Relaxed structures from a DFT study of these cases:
- an O vacancy near the interface of amorphous Al2O3 on amorphous InGaZn4O7
- an O vacancy with added 2 H near the interface of amorphous Al2O3 on amorphous InGaZn4O7

They can include metastable forms and reference structures, such as a clean host or a free molecule. Learned potentials proposed many of the starting structures, and made any amorphous part.

A periodic cell (Al52Ga11H2In11O154Zn44, charge +2), relaxed in r2SCAN:
274
Lattice="11 0 0 0 11 0 0 0 25.5228" pbc="T T T"
Al 3.626 1.353 0.037
Zn 3.537 4.376 0.041
Zn 0.565 1.343 0.199
O 5.502 3.901 0.178
O 8.562 7.736 0.168
Al 10.687 4.562 0.35
Zn 2.23 6.996 0.43
Zn 10.513 7.889 0.431
Zn 5.099 8.633 0.402
Ga 6.65 0.493 0.531
O 7.015 9.723 0.579
In 7.566 5.811 0.684
O 3.219 8.853 0.804
Zn 8.612 2.313 1.42
O 2.985 5.586 1.429
O 6.016 7.19 1.442
O 3.938 1.885 1.697
O 10.422 1.564 1.816
O 6.868 1.368 2.131
O 7.751 3.986 2.068
O 10.851 4.454 2.143
O 0.892 7.595 2.091
In 7.752 8.447 2.12
In 5.697 3.194 2.268
Zn 4.454 6.512 2.373
Zn 1.351 5.675 2.579
O 8.706 6.599 2.57
Zn 2.376 8.902 2.634
Zn 10.696 10.891 2.743
O 9.549 9.353 2.941
O 1.669 10.688 3.021
Ga 3.058 0.962 3.052
Zn 0.323 2.759 3.174
O 4.856 4.869 3.309
Zn 10.484 7.67 3.503
In 8.94 4.811 3.638
O 3.806 7.91 3.617
O 6.962 9.605 3.635
O 2.149 2.417 3.825
Zn 6.3 0.636 3.868
O 4.388 10.987 3.852
O 5.478 2.518 4.381
O 1.951 5.464 4.444
Zn 5.286 8.958 4.42
Ga 8.653 10.028 4.584
O 10.186 3.36 4.711
In 3.428 3.836 4.651
O 10.29 0.176 4.758
Zn 5.743 5.738 4.798
O 0.934 8.406 4.832
O 9.955 6.322 5.032
Zn 2.603 7.302 5.052
Zn 1.068 10.365 5.067
O 7.565 5.014 5.276
O 7.681 0.449 5.351
O 6.344 7.377 5.522
Zn 4.288 0.47 5.746
In 0.37 4.829 5.729
O 8.906 8.657 5.797
Zn 9.418 1.578 5.882
Ga 8.121 6.876 5.881
O 4.638 4.671 6.08
O 2.413 0.198 6.2
In 6.439 3.248 6.164
O 5.152 9.754 6.205
O 1.801 3.566 6.647
In 10.756 7.98 6.553
O 3.237 7.758 6.814
Zn 6.699 10.79 6.925
Zn 1.494 1.641 6.983
O 5.404 1.458 7.057
O 8.179 2.459 7.137
Zn 5.272 8.105 7.158
O 0.568 6.178 7.404
Zn 2.725 9.594 7.465
O 10.689 1.467 7.585
O 0.735 9.415 7.614
O 8.7 6.886 7.716
Zn 4.66 5.111 7.956
O 6.223 4.034 8.218
Zn 2.32 6.82 8.198
Zn 9.673 2.865 8.486
Ga 1.928 3.838 8.495
O 5.571 6.781 8.495
O 6.869 9.75 8.534
Zn 4.198 1.19 8.554
Zn 6.919 2.282 8.722
Zn 7.267 5.666 8.749
Zn 0.014 10.851 8.65
O 2.542 2.14 8.892
Zn 10.228 5.737 8.857
O 3.825 10.315 8.917
O 3.076 5.139 9.076
In 8.391 8.485 9.15
O 8.761 4.504 9.243
O 0.356 4.02 9.407
O 2.356 7.774 9.828
O 9.521 10.131 9.784
O 5.631 1.409 9.948
O 8.53 2.058 10.061
Zn 5.722 10.285 10.084
O 10.347 7.114 10.231
O 1.146 0.012 10.268
Zn 5.511 7.345 10.336
O 7.503 7.096 10.433
In 2.839 9.655 10.689
Ga 8.534 0.384 10.811
Ga 8.335 3.744 10.915
Ga 1.003 7.332 10.943
In 2.11 1.752 10.965
Zn 3.451 5.13 11.07
O 4.776 8.911 11.228
Ga 5.362 2.475 11.404
O 6.571 3.884 11.381
Zn 0.31 4.425 11.359
Zn 10.818 10.064 11.446
O 3.675 3.228 11.537
O 7.098 10.548 11.493
O 4.847 6.212 11.849
Zn 8.936 6.861 11.77
O 3.372 0.353 11.896
O 9.48 4.859 11.851
O 1.654 5.813 11.921
O 1.148 8.806 12.036
O 9.706 0.413 12.236
O 0.676 2.7 12.165
O 9.342 8.513 12.748
Zn 6.233 5.259 12.755
Zn 4.768 7.919 12.929
Zn 7.731 9.507 12.952
Ga 10.175 1.962 13.142
O 8.401 2.633 13.117
O 5.567 1.621 13.166
Al 4.016 0.606 13.479
O 7.801 6.087 13.647
Al 2.006 6.163 13.695
Zn 10.991 8.558 13.719
Zn 9.049 4.678 13.784
O 3.088 7.558 13.875
Ga 7.199 1.643 14.069
Zn 1.529 2.751 14.124
Zn 4.303 3.415 14.107
H 5.691 4.361 14.059
O 6.377 8.418 14.088
O 2.598 4.574 14.267
O 0.457 6.757 14.35
O 0.23 1.25 14.41
O 3.203 1.831 14.359
O 10.516 3.749 14.411
O 4.206 10.053 14.378
O 7.243 10.773 14.594
O 1.238 9.654 14.827
Al 2.843 8.944 14.939
Al 7.546 7.302 14.953
Al 5.781 9.812 15.261
Al 0.377 0.017 15.578
O 7.807 1.849 15.866
O 8.973 7.835 15.868
O 9.723 10.419 16.006
Al 8.144 0.149 16.133
O 4.916 3.268 16.108
Al 10.739 3.825 16.123
Al 2.755 4.596 16.126
O 4.244 5.633 16.091
Al 0.289 6.731 16.116
O 6.645 6.463 16.184
O 1.468 3.317 16.289
Al 5.849 4.869 16.296
O 1.856 6.065 16.474
O 5.381 0.188 16.556
O 10.151 5.471 16.614
O 3.17 8.457 16.605
O 6.38 8.949 16.692
O 7.463 4.258 16.946
Al 9.719 8.938 16.997
O 0.942 0.6 17.056
Al 4.946 1.81 17.101
O 0.34 8.232 17.103
O 9.852 2.94 17.281
Al 3.474 6.703 17.318
Al 7.997 2.611 17.535
Al 1.666 2.045 17.559
Al 8.663 5.39 17.611
Al 6.411 7.468 17.779
O 7.722 10.946 17.828
O 3.366 1.597 17.918
Al 1.9 8.702 17.921
Al 6.06 10.24 18.017
H 4.025 4.106 18.069
O 3.126 4.443 18.066
O 6.226 2.407 18.237
O 5.04 6.433 18.36
O 7.795 6.624 18.545
O 2.542 7.271 18.695
O 9.503 9.431 18.694
O 2.261 10.119 18.849
O 1.111 2.896 19.007
O 5.857 8.777 19.045
O 8.798 1.893 19.088
Al 10.212 3.061 19.144
O 9.179 4.582 19.15
Al 8.959 0.132 19.282
Al 3.377 0.423 19.279
O 5.141 0.177 19.358
Al 5.851 3.068 19.804
Al 2.491 4.087 19.792
O 1.111 5.338 20.044
O 6.479 4.7 20.072
Al 5.196 5.925 20.066
O 0.768 8.453 20.089
Al 10.034 8.511 20.082
O 4.034 3.03 20.186
Al 8.179 5.649 20.188
O 10.694 0.284 20.282
Al 2.026 6.981 20.353
Al 1.211 10.192 20.438
O 9.364 6.997 20.48
O 3.583 5.534 20.634
Al 5.007 8.633 20.595
O 7.79 10.761 20.593
O 2.488 0.455 20.817
Al 6.157 0.307 20.924
O 10.488 3.068 20.976
O 3.298 8.335 21.018
O 6.04 2.046 21.217
O 5.853 7.149 21.171
Al 0.464 4.465 21.42
Al 10.748 1.462 21.689
O 9.575 9.186 21.668
O 5.308 9.959 21.68
Al 4.411 2.567 21.913
O 2.116 3.818 21.911
O 8.361 5.57 22.042
O 1.826 6.643 22.146
Al 9.049 7.312 22.212
Al 8.441 10.464 22.265
O 0.984 10.07 22.37
O 9.247 1.125 22.546
Al 3.286 5.327 22.507
Al 2.38 0.316 22.606
O 4.021 1.107 22.796
O 4.717 4.067 22.828
Al 2.981 8.06 22.785
O 1.1 1.632 22.918
O 6.856 0.287 23.015
O 10.747 4.851 22.988
O 7.634 7.971 22.984
Al 5.986 7.214 23.088
O 4.221 6.805 23.153
O 10.451 7.497 23.305
O 7.54 3.377 23.41
Al 8.922 4.599 23.372
Al 10.649 9.311 23.398
Al 5.087 10.527 23.423
O 3.273 9.831 23.514
Al 7.901 1.656 23.563
Al 1.645 3.258 23.734
Al 0.828 6.351 23.686
O 8.996 9.936 23.924
Al 6.038 4.224 24.027
O 2.266 5.047 24.044
O 5.756 8.841 24.113
O 6.564 5.88 24.205
O 1.957 7.842 24.257
Al 7.712 8.885 24.564
O 3.04 2.726 24.708
Al 2.137 9.569 25.033
O 5.053 0.395 25.11
O 0.407 3.159 25.085
O 0.319 9.527 25.11
O 9.068 4.718 25.152
O 8.013 1.473 25.287
O 0.355 6.129 25.446
O 2.179 0.329 25.491

A periodic cell (Al52Ga11H2In11O154Zn44), relaxed in r2SCAN:
274
Lattice="11 0 0 0 11 0 0 0 25.5228" pbc="T T T"
Al 3.623 1.352 0.042
O 5.522 3.897 0.149
Zn 3.576 4.398 0.064
Zn 0.555 1.333 0.22
O 8.56 7.742 0.158
Al 10.681 4.569 0.362
Zn 2.213 6.993 0.427
Zn 5.088 8.627 0.402
Ga 6.633 0.487 0.53
Zn 10.502 7.892 0.471
O 7.002 9.718 0.585
In 7.55 5.792 0.68
O 3.206 8.86 0.789
Zn 8.604 2.287 1.433
O 2.985 5.601 1.435
O 5.995 7.192 1.425
O 3.96 1.855 1.697
O 10.408 1.538 1.807
O 7.739 3.963 2.042
O 6.862 1.353 2.125
O 10.853 4.451 2.142
O 0.889 7.592 2.081
In 7.742 8.426 2.136
In 5.693 3.188 2.284
Zn 4.455 6.508 2.4
O 8.659 6.554 2.52
Zn 1.36 5.657 2.604
Zn 2.385 8.89 2.64
Zn 10.69 10.875 2.754
O 9.554 9.316 2.957
O 1.677 10.68 2.997
Ga 3.069 0.956 3.062
Zn 0.322 2.744 3.178
O 4.839 4.852 3.316
Zn 10.521 7.664 3.528
In 8.937 4.786 3.62
O 3.807 7.913 3.63
O 6.978 9.602 3.651
O 2.15 2.402 3.819
Zn 6.319 0.639 3.875
O 4.402 10.967 3.853
O 5.488 2.502 4.394
Zn 5.285 8.976 4.423
O 1.938 5.459 4.466
Ga 8.672 10.013 4.614
O 10.168 3.326 4.7
In 3.41 3.825 4.715
O 10.306 0.155 4.761
Zn 5.76 5.723 4.785
O 0.963 8.42 4.842
O 9.941 6.35 5.003
Zn 1.102 10.382 5.035
Zn 2.607 7.273 5.07
O 7.709 0.466 5.338
O 7.573 4.996 5.265
O 6.369 7.374 5.49
Zn 4.303 0.484 5.743
In 0.345 4.807 5.763
Zn 9.438 1.612 5.859
Ga 8.149 6.856 5.867
O 8.904 8.684 5.893
O 4.673 4.688 6.102
O 2.428 0.191 6.201
In 6.456 3.257 6.174
O 5.162 9.747 6.237
O 1.872 3.562 6.64
In 10.797 7.999 6.57
O 3.252 7.734 6.833
Zn 6.714 10.823 6.898
Zn 1.505 1.65 6.976
O 5.418 1.464 7.062
Zn 5.263 8.024 7.091
O 8.194 2.465 7.153
O 0.592 6.19 7.423
Zn 2.773 9.593 7.434
O 10.7 1.464 7.582
O 8.68 6.801 7.708
O 0.805 9.361 7.71
Zn 4.672 5.115 7.986
Zn 2.321 6.831 8.248
O 6.225 4.014 8.255
Zn 4.218 1.228 8.549
Zn 9.69 2.898 8.477
Ga 1.97 3.849 8.494
O 5.601 6.792 8.514
O 6.962 9.902 8.562
Zn 0.028 10.845 8.621
Zn 6.951 2.269 8.736
Zn 7.29 5.627 8.77
O 2.569 2.143 8.91
Zn 10.253 5.716 8.861
O 3.838 10.331 8.924
In 8.404 8.495 8.995
O 3.106 5.136 9.136
O 8.784 4.5 9.335
O 0.394 3.989 9.417
O 9.521 10.109 9.804
O 2.489 7.706 9.928
Zn 5.643 10.226 9.921
O 5.654 1.379 9.986
O 8.544 2.058 10.068
O 1.158 0.006 10.245
O 10.469 7.086 10.238
O 7.539 7.196 10.405
Zn 5.543 7.346 10.361
In 2.843 9.652 10.687
Ga 8.646 0.412 10.806
In 2.098 1.753 10.955
Ga 8.384 3.71 11.028
Ga 1.103 7.269 11.017
Zn 3.455 5.165 11.162
Zn 0.372 4.425 11.345
O 4.832 8.958 11.255
Ga 5.362 2.546 11.364
O 6.588 3.922 11.354
Zn 10.844 10.034 11.397
O 3.681 3.233 11.579
Zn 9.004 6.919 11.635
O 7.126 10.591 11.57
O 3.307 0.329 11.932
O 9.547 4.905 11.862
O 4.922 6.22 11.9
H 6.53 0.248 11.989
O 1.185 8.811 12.032
O 1.683 5.783 12.05
O 9.776 0.404 12.249
O 0.703 2.7 12.201
O 9.376 8.562 12.679
Zn 6.354 5.27 12.781
Zn 4.718 7.899 12.941
O 5.646 1.439 13.031
O 8.369 2.526 12.954
Zn 7.802 9.476 13.083
Ga 10.17 2.019 13.17
Al 4.04 0.566 13.467
Zn 0.03 8.592 13.649
O 7.865 6.143 13.686
Zn 9.561 5.25 13.788
H 5.805 4.168 13.942
Al 1.932 6.111 13.938
O 3.005 7.548 13.868
Ga 7.197 1.724 14.072
Zn 1.608 2.668 14.11
Zn 4.334 3.449 14.106
O 6.386 8.419 14.133
O 2.638 4.468 14.241
O 0.143 6.668 14.171
O 0.234 1.24 14.424
O 3.316 1.796 14.405
O 10.427 3.7 14.396
O 4.215 10.015 14.393
O 7.238 10.79 14.591
O 1.23 9.609 14.858
Al 7.548 7.291 14.996
Al 2.854 8.905 14.967
Al 5.791 9.81 15.288
Al 0.354 10.988 15.57
O 7.8 1.872 15.854
O 1.72 6.1 15.949
O 9.08 7.75 15.869
O 4.241 5.69 15.999
Al 0.067 6.773 15.995
O 9.689 10.389 15.989
Al 8.127 0.166 16.128
O 4.943 3.286 16.099
Al 10.707 3.761 16.098
Al 2.731 4.602 16.11
O 1.443 3.28 16.243
O 6.664 6.462 16.234
Al 5.793 4.89 16.424
O 5.382 0.182 16.57
O 10.117 5.41 16.604
O 3.205 8.406 16.617
O 6.522 8.985 16.706
O 7.415 4.247 17.045
Al 9.719 8.937 17.018
O 0.901 0.561 17.06
Al 4.915 1.834 17.086
O 0.328 8.202 17.09
O 9.824 2.9 17.284
Al 3.519 6.529 17.426
Al 1.644 2.017 17.507
Al 7.962 2.586 17.574
Al 8.65 5.361 17.635
O 7.733 0.027 17.838
Al 6.443 7.487 17.799
O 3.334 1.57 17.883
O 3.012 4.737 17.891
Al 1.918 8.66 17.864
Al 6.08 10.276 18.04
O 6.198 2.365 18.247
O 5.102 6.402 18.365
O 7.823 6.633 18.556
O 2.476 7.22 18.661
O 9.467 9.431 18.698
O 2.246 10.072 18.828
O 1.118 2.929 18.92
O 5.838 8.782 19.023
O 8.792 1.923 19.142
Al 10.225 3.064 19.141
Al 3.348 0.397 19.249
O 9.215 4.591 19.169
Al 8.95 0.158 19.306
O 5.107 0.162 19.363
Al 2.511 4.188 19.478
Al 5.763 3.096 19.771
O 3.953 3.112 20.082
O 6.488 4.695 20.079
O 1.143 5.292 20.072
Al 5.212 5.919 20.089
O 0.746 8.427 20.11
Al 10.016 8.516 20.089
Al 8.196 5.636 20.205
O 10.678 0.26 20.267
Al 2.032 6.961 20.357
Al 1.202 10.162 20.425
O 9.341 7.01 20.488
O 3.579 5.587 20.619
Al 4.996 8.65 20.589
O 7.742 10.781 20.583
O 2.453 0.449 20.789
Al 6.111 0.36 20.955
O 10.568 3.02 20.958
O 3.28 8.347 20.996
O 5.895 2.086 21.192
O 5.857 7.173 21.163
Al 0.595 4.361 21.441
Al 10.75 1.422 21.699
O 9.546 9.201 21.662
O 5.279 9.974 21.677
Al 4.209 2.651 21.861
O 2.225 3.742 22.036
O 8.381 5.563 22.052
O 1.831 6.632 22.147
Al 9.038 7.307 22.218
Al 8.404 10.466 22.255
O 0.955 10.078 22.355
O 9.226 1.123 22.525
Al 3.297 5.341 22.522
Al 2.352 0.323 22.599
O 3.96 1.147 22.77
O 4.723 4.105 22.794
Al 2.967 8.072 22.775
O 1.073 1.621 22.944
O 6.824 0.323 22.971
O 10.797 4.809 22.964
O 7.627 7.978 22.984
O 4.218 6.837 23.14
Al 5.979 7.232 23.091
O 10.45 7.496 23.283
O 7.556 3.381 23.382
Al 8.964 4.575 23.358
Al 10.625 9.313 23.399
Al 5.056 10.544 23.415
O 3.253 9.84 23.492
Al 7.888 1.661 23.556
Al 0.828 6.351 23.684
Al 1.658 3.267 23.794
O 8.966 9.949 23.914
Al 6.044 4.226 23.993
O 2.281 5.085 24.08
O 5.747 8.862 24.104
O 6.547 5.889 24.187
O 1.944 7.856 24.245
Al 7.702 8.886 24.576
O 3.053 2.747 24.746
Al 2.12 9.572 25.03
O 5.045 0.402 25.083
O 0.41 3.162 25.11
O 9.077 4.721 25.127
O 0.3 9.531 25.099
O 7.992 1.465 25.273
O 0.335 6.138 25.434
O 2.174 0.334 25.463

A periodic cell (Al52Ga11H2In11O154Zn44), relaxed in r2SCAN:
274
Lattice="11 0 0 0 11 0 0 0 25.5228" pbc="T T T"
Al 3.625 1.366 0.016
Zn 3.534 4.382 0.046
Zn 0.561 1.352 0.225
O 5.494 3.9 0.163
O 8.565 7.744 0.162
Al 10.684 4.567 0.342
Zn 5.09 8.635 0.415
Ga 6.646 0.497 0.529
Zn 2.215 7.016 0.461
Zn 10.507 7.885 0.465
O 7.019 9.729 0.59
In 7.561 5.802 0.696
O 3.21 8.873 0.81
Zn 8.613 2.31 1.442
O 2.985 5.587 1.428
O 6.004 7.193 1.43
O 3.926 1.888 1.674
O 10.413 1.541 1.811
O 6.86 1.372 2.127
O 7.72 3.972 2.058
O 10.85 4.448 2.123
O 0.889 7.587 2.071
In 7.751 8.436 2.138
In 5.668 3.182 2.288
Zn 4.463 6.49 2.388
O 8.68 6.567 2.529
Zn 1.35 5.655 2.597
Zn 2.37 8.894 2.678
Zn 10.719 10.885 2.791
Ga 3.058 0.952 3.046
O 9.553 9.334 2.966
O 1.677 10.685 3
Zn 0.324 2.759 3.172
O 4.864 4.851 3.337
Zn 10.516 7.666 3.516
In 8.926 4.798 3.631
O 3.81 7.886 3.622
O 6.974 9.569 3.675
Zn 6.354 0.574 3.828
O 2.151 2.419 3.801
O 4.429 10.945 3.754
O 5.404 2.446 4.444
Zn 5.236 8.995 4.43
O 1.925 5.466 4.461
Ga 8.685 10.008 4.626
O 10.168 3.344 4.695
In 3.397 3.847 4.7
O 10.312 0.159 4.783
Zn 5.738 5.782 4.821
O 0.989 8.407 4.789
O 9.933 6.354 5.013
Zn 2.63 7.265 5.084
Zn 1.094 10.371 5.181
O 7.69 0.439 5.35
O 7.553 5.016 5.267
Zn 4.407 0.684 5.609
O 6.377 7.415 5.551
Zn 9.437 1.622 5.841
In 0.331 4.838 5.772
Ga 8.156 6.879 5.893
O 8.934 8.682 5.895
O 2.548 0.346 6.098
O 4.667 4.69 6.092
In 6.458 3.278 6.165
O 5.024 9.804 6.215
In 10.833 8.032 6.544
O 1.873 3.624 6.652
O 3.316 7.725 6.829
Zn 1.525 1.707 6.88
Zn 6.675 10.764 6.896
O 5.494 1.46 7.103
O 8.21 2.485 7.127
Zn 5.39 8.129 7.196
Zn 3.003 9.676 7.252
O 0.568 6.246 7.449
O 0.911 9.582 7.365
O 10.746 1.519 7.541
O 8.651 6.802 7.737
Zn 4.644 5.115 7.964
Zn 2.34 6.879 8.222
O 6.197 4 8.253
Zn 9.703 2.9 8.445
O 6.812 9.587 8.43
Zn 4.213 1.22 8.53
Ga 1.938 3.868 8.508
O 5.575 6.755 8.539
Zn 0.087 10.864 8.517
Zn 6.935 2.241 8.683
Zn 7.25 5.62 8.719
Zn 10.214 5.758 8.868
O 3.889 10.326 8.906
O 2.608 2.201 8.951
O 3.074 5.178 9.122
In 8.392 8.418 9.139
O 8.757 4.495 9.259
O 0.362 4.038 9.421
O 9.562 10.116 9.648
O 5.664 1.359 9.946
O 2.22 7.811 9.869
Zn 5.699 10.203 9.987
O 8.574 2.019 10.058
O 1.203 0.005 10.177
O 10.242 7.101 10.326
Zn 5.527 7.289 10.384
O 7.49 7.117 10.518
In 2.867 9.645 10.625
Ga 8.541 0.312 10.707
Ga 8.348 3.714 10.894
In 2.133 1.75 10.964
Ga 0.918 7.299 11.009
Zn 3.423 5.135 11.08
O 4.748 8.863 11.235
Zn 10.889 10.082 11.252
O 7.131 10.399 11.344
Ga 5.408 2.409 11.396
O 6.605 3.81 11.43
Zn 0.299 4.376 11.376
O 3.738 3.227 11.651
O 3.333 0.31 11.9
O 9.477 4.789 11.886
O 4.839 6.157 11.899
Zn 8.847 6.764 11.869
O 1.617 5.792 11.959
O 0.618 2.6 12.137
O 0.914 8.762 12.116
O 9.648 0.193 12.208
Zn 6.19 5.157 12.81
Zn 7.606 9.464 12.893
Ga 10.163 1.753 13.031
Zn 4.744 7.867 12.954
O 5.582 1.515 13.143
O 8.457 2.52 13.16
O 8.95 8.164 13.34
Al 3.986 0.596 13.478
O 7.747 5.865 13.72
Al 1.96 6.171 13.737
Zn 4.146 3.463 13.783
Zn 9.06 4.504 13.811
O 3.027 7.583 13.845
Zn 10.825 8.535 13.771
Ga 7.183 1.597 14.09
H 5.624 4.199 14.069
O 6.313 8.381 14.105
Zn 1.429 2.759 14.181
O 3.15 1.858 14.285
O 2.596 4.593 14.26
O 0.13 1.239 14.437
O 0.442 6.786 14.414
O 4.16 10.064 14.398
O 10.659 3.862 14.469
O 7.223 10.738 14.6
Al 7.73 7.322 14.815
O 1.172 9.655 14.83
Al 2.783 8.956 14.921
Al 5.745 9.784 15.248
Al 0.329 0.007 15.598
O 7.771 1.822 15.886
O 4.286 5.757 16.015
O 9.011 7.753 16.032
O 9.686 10.394 16.042
Al 2.909 4.542 16.105
Al 8.092 0.111 16.163
O 4.739 3.388 16.183
Al 10.815 3.878 16.182
Al 5.858 4.953 16.242
O 6.76 6.513 16.151
Al 0.328 6.729 16.176
O 1.537 3.309 16.313
O 1.898 6.014 16.466
O 5.364 0.24 16.555
O 3.152 8.48 16.585
O 10.2 5.483 16.707
O 6.36 9.003 16.702
O 7.458 4.275 16.89
O 0.939 0.595 17.057
Al 4.916 1.873 17.089
Al 9.749 8.928 17.053
O 0.381 8.246 17.152
O 9.878 2.931 17.258
Al 3.466 6.707 17.297
Al 8.008 2.648 17.515
Al 8.613 5.483 17.544
Al 1.665 2.04 17.569
Al 6.421 7.5 17.732
O 3.359 1.609 17.941
Al 1.938 8.74 17.924
O 7.702 10.945 17.866
Al 6.027 10.277 18.023
H 4.07 4.155 18.094
O 3.178 4.513 18.084
O 6.222 2.441 18.216
O 5.059 6.45 18.321
O 7.763 6.657 18.576
O 2.568 7.304 18.694
O 9.52 9.457 18.728
O 2.275 10.147 18.871
O 1.113 2.926 19.001
O 5.825 8.802 19.035
O 8.797 1.913 19.074
Al 10.199 3.097 19.119
O 9.136 4.597 19.093
Al 8.951 0.152 19.287
Al 3.385 0.456 19.31
O 5.143 0.209 19.386
Al 5.849 3.081 19.792
Al 2.502 4.117 19.782
O 1.118 5.369 20.03
Al 5.207 5.954 20.034
O 6.47 4.713 20.064
O 0.784 8.474 20.117
Al 10.053 8.524 20.1
O 4.032 3.037 20.184
Al 8.178 5.665 20.162
O 10.701 0.31 20.292
Al 2.041 7.006 20.35
O 9.387 7.002 20.475
Al 1.216 10.215 20.459
O 3.598 5.558 20.625
Al 5.009 8.651 20.594
O 7.797 10.784 20.607
O 2.488 0.473 20.841
Al 6.166 0.327 20.95
O 10.476 3.103 20.954
O 3.304 8.353 21.024
O 6.046 2.07 21.215
O 5.858 7.167 21.16
Al 0.468 4.491 21.404
Al 10.744 1.5 21.68
O 9.578 9.2 21.674
O 5.318 9.966 21.687
Al 4.414 2.58 21.91
O 2.118 3.842 21.888
O 8.359 5.582 22.023
O 1.835 6.656 22.14
Al 9.052 7.318 22.206
Al 8.452 10.483 22.273
O 0.982 10.089 22.391
O 9.251 1.15 22.549
Al 3.292 5.341 22.497
Al 2.374 0.336 22.634
O 4.028 1.118 22.794
O 4.718 4.082 22.817
Al 2.988 8.069 22.789
O 1.097 1.667 22.895
O 6.858 0.308 23.006
O 10.747 4.864 22.971
O 7.64 7.982 22.981
O 4.23 6.815 23.146
Al 5.994 7.223 23.082
O 10.457 7.505 23.292
O 7.537 3.391 23.397
Al 8.917 4.616 23.361
Al 10.649 9.316 23.413
Al 5.087 10.526 23.427
O 3.282 9.831 23.509
Al 7.901 1.675 23.567
Al 1.642 3.277 23.727
Al 0.836 6.362 23.686
O 8.994 9.95 23.927
Al 6.034 4.236 24.024
O 2.267 5.056 24.028
O 5.763 8.848 24.118
O 6.572 5.887 24.19
O 1.967 7.844 24.259
Al 7.714 8.89 24.574
O 3.045 2.742 24.684
Al 2.135 9.571 25.035
O 5.053 0.399 25.1
O 0.409 3.166 25.073
O 9.068 4.727 25.135
O 0.319 9.518 25.115
O 8.002 1.486 25.287
O 2.173 0.349 25.41
O 0.352 6.132 25.431
